Relaxed point defects in PdK8I6 (Fm-3m)

Each is one defect in a periodic cell, named by the atoms that it adds and removes. Nearby atoms may have rearranged, and its site needn't be the most stable one. Unless it was free, the lattice is the bulk crystal's, which may come from another functional.

One I vacancy (I23K32Pd4, net moment 1 μB), relaxed in r2SCAN+rVV10:
59
Lattice="0 14.0573 0 -14.0573 0 0 -14.0573 14.0573 14.0573" pbc="T T T"
Pd -14.057 0.049 0.049
K -10.967 0.006 0.006
K -3.09 0.006 0.006
K 0 3.143 0.001
I -10.53 3.511 0.001
I -3.527 3.511 0.001
K -7.029 3.943 0
K -7.029 10.122 0
I -10.546 10.55 0
I -3.511 10.55 0
K -14.057 10.99 0.006
K -7.029 7.028 3.086
K -14.057 14.058 3.143
K -17.555 3.514 3.514
K -10.559 3.514 3.514
I -7.029 3.514 3.514
I -10.53 7.028 3.518
I -3.527 7.028 3.518
I -14.057 10.543 3.514
K -10.541 10.543 3.514
I -7.029 10.543 3.514
K -3.517 10.543 3.514
I -10.53 14.058 3.511
I -3.527 14.058 3.511
K -14.057 7.028 3.885
K -7.029 14.057 3.943
K -17.147 7.022 7.022
Pd -14.057 6.979 6.979
K -10.967 7.022 7.022
K -14.057 10.096 7.023
I -17.569 10.536 7.029
I -10.546 10.536 7.029
K -7.029 10.964 7.029
Pd -21.086 14.053 7.033
K -17.987 14.055 7.031
K -10.128 14.055 7.031
K -7.029 17.143 7.028
I -17.584 17.575 7.028
I -10.53 17.575 7.028
K -14.057 17.943 7.028
K -21.086 14.057 10.122
K -14.057 21.08 10.096
I -21.086 10.543 10.543
K -17.572 10.543 10.543
I -14.057 10.543 10.543
K -10.542 10.543 10.543
K -24.598 17.572 10.543
I -21.086 17.572 10.543
K -17.574 17.572 10.543
I -14.057 17.572 10.543
I -17.569 21.086 10.536
I -10.546 21.086 10.536
I -24.603 14.057 10.55
I -17.569 14.057 10.55
K -14.057 14.063 10.99
K -21.086 21.086 10.964
K -24.185 21.089 14.055
Pd -21.086 21.09 14.053
K -17.987 21.089 14.055
